Relaxed point defects in Y5Ge3 (P63/mcm)

Each is one defect in a periodic cell, named by the atoms that it adds and removes. Nearby atoms may have rearranged, and its site needn't be the most stable one. Unless it was free, the lattice is the bulk crystal's, which may come from another functional.

One interstitial N atom (Ge18NY30), relaxed in r2SCAN with the lattice free:
49
Lattice="8.4761 0 6.4519 -4.2381 7.3405 6.4519 -4.2381 -7.3405 6.4519" pbc="T T T"
Y 1.026 -1.771 4.801
Y -2.042 0 4.801
Y 1.026 1.771 4.801
Ge -1.669 -2.896 4.875
Ge 3.347 0 4.875
Ge -1.669 2.895 4.875
Y -3.254 -5.642 4.98
Y 6.517 0 4.98
Y -3.254 5.641 4.98
Y -4.235 -2.388 6.447
Y -4.235 2.388 6.447
Ge -2.553 -4.427 8.046
Ge 5.114 0 8.046
Ge -2.553 4.426 8.046
Ge 1.674 -2.896 8.108
Y -1.029 -1.788 8.079
Ge -3.34 0 8.108
Y 2.067 0 8.079
Y -1.029 1.787 8.079
Ge 1.674 2.895 8.108
Y 0.003 -4.97 9.673
Y -4.301 -2.485 9.673
Y 4.307 -2.485 9.673
Y -4.301 2.485 9.673
Y 4.307 2.485 9.673
Y 0.003 4.97 9.673
Ge -1.669 -2.896 11.237
Ge 3.346 0 11.237
Ge -1.669 2.895 11.237
Ge 2.558 -4.427 11.299
Y 1.035 -1.788 11.266
Ge -5.108 0 11.299
Y -2.061 0 11.266
Y 1.035 1.787 11.266
Ge 2.558 4.426 11.299
Y -0.048 -4.865 12.898
Y -4.184 -2.476 12.898
N -8.473 0 12.898
Y -4.184 2.476 12.898
Y -0.048 4.864 12.898
Y 3.26 -5.642 14.365
Y -6.511 0 14.365
Y 3.26 5.641 14.365
Ge 1.675 -2.896 14.47
Y -1.02 -1.771 14.545
Ge -3.341 0 14.47
Y 2.048 0 14.545
Y -1.02 1.771 14.545
Ge 1.675 2.895 14.47
